Relaxed structures: I4/mcm SrS2(100) on P-3m1 Ge2Sb2Te5(0001)

2 cells of SrS2(100) on 6 of Ge2Sb2Te5(0001), with [001] along [1-100]; the film is strained by +4.3% and −3.7% in the plane and −1.1% along its normal. The learned potential PET-MAD placed the film on the substrate, for up to three pairs of terminations. DFT then relaxed up to 6 Å on each side of the interface, with the rest of the substrate held and the rest of the film rigid, and the same atoms of each slab alone.

The strained slab of I4/mcm SrS2(100) alone (48 S and 24 Sr atoms), relaxed in r2SCAN+rVV10:
72
Lattice="0 7.3495 0 -12.7298 0 0 0 0 30.24" pbc="T T F"
S -12.173 0.774 6.852
S -5.808 0.774 6.852
S -7.666 4.449 6.854
S -1.301 4.449 6.854
Sr -9.919 2.611 7.709
Sr -3.555 2.611 7.709
Sr -9.919 6.287 7.708
Sr -3.555 6.287 7.708
S -7.436 0.774 8.211
S -1.072 0.774 8.211
S -12.401 4.449 8.211
S -6.036 4.449 8.211
S -10.63 0.774 9.894
S -4.265 0.774 9.894
S -9.211 4.449 9.893
S -2.846 4.449 9.893
Sr -6.738 2.612 10.561
Sr -0.373 2.612 10.561
Sr -6.738 6.285 10.563
Sr -0.373 6.285 10.563
S -9.116 0.774 11.361
S -2.751 0.774 11.361
S -10.722 4.448 11.363
S -4.357 4.448 11.363
S -12.332 0.775 12.893
S -5.968 0.775 12.893
S -7.512 4.447 12.897
S -1.147 4.447 12.897
Sr -9.92 2.61 13.611
Sr -3.555 2.61 13.611
Sr -9.922 6.287 13.611
Sr -3.557 6.287 13.611
S -7.513 0.774 14.331
S -1.148 0.774 14.331
S -12.324 4.446 14.326
S -5.96 4.446 14.326
S -10.695 0.772 15.917
S -4.33 0.772 15.917
S -9.15 4.45 15.912
S -2.785 4.45 15.912
Sr -6.74 2.613 16.63
Sr -0.375 2.613 16.63
Sr -6.737 6.284 16.631
Sr -0.372 6.284 16.631
S -9.142 0.771 17.346
S -2.777 0.771 17.346
S -10.695 4.449 17.35
S -4.33 4.449 17.35
S -12.302 0.777 18.886
S -5.937 0.777 18.886
S -7.537 4.45 18.888
S -1.172 4.45 18.888
Sr -9.918 2.611 19.675
Sr -3.553 2.611 19.675
Sr -9.92 6.287 19.675
Sr -3.555 6.287 19.675
S -7.452 0.775 20.356
S -1.087 0.775 20.356
S -12.385 4.449 20.351
S -6.02 4.449 20.351
S -10.61 0.774 22.039
S -4.245 0.774 22.039
S -9.227 4.45 22.037
S -2.862 4.45 22.037
Sr -6.733 2.612 22.554
Sr -0.368 2.612 22.554
Sr -6.736 6.285 22.555
Sr -0.371 6.285 22.555
S -8.996 0.775 23.405
S -2.631 0.775 23.405
S -10.836 4.451 23.407
S -4.471 4.451 23.407
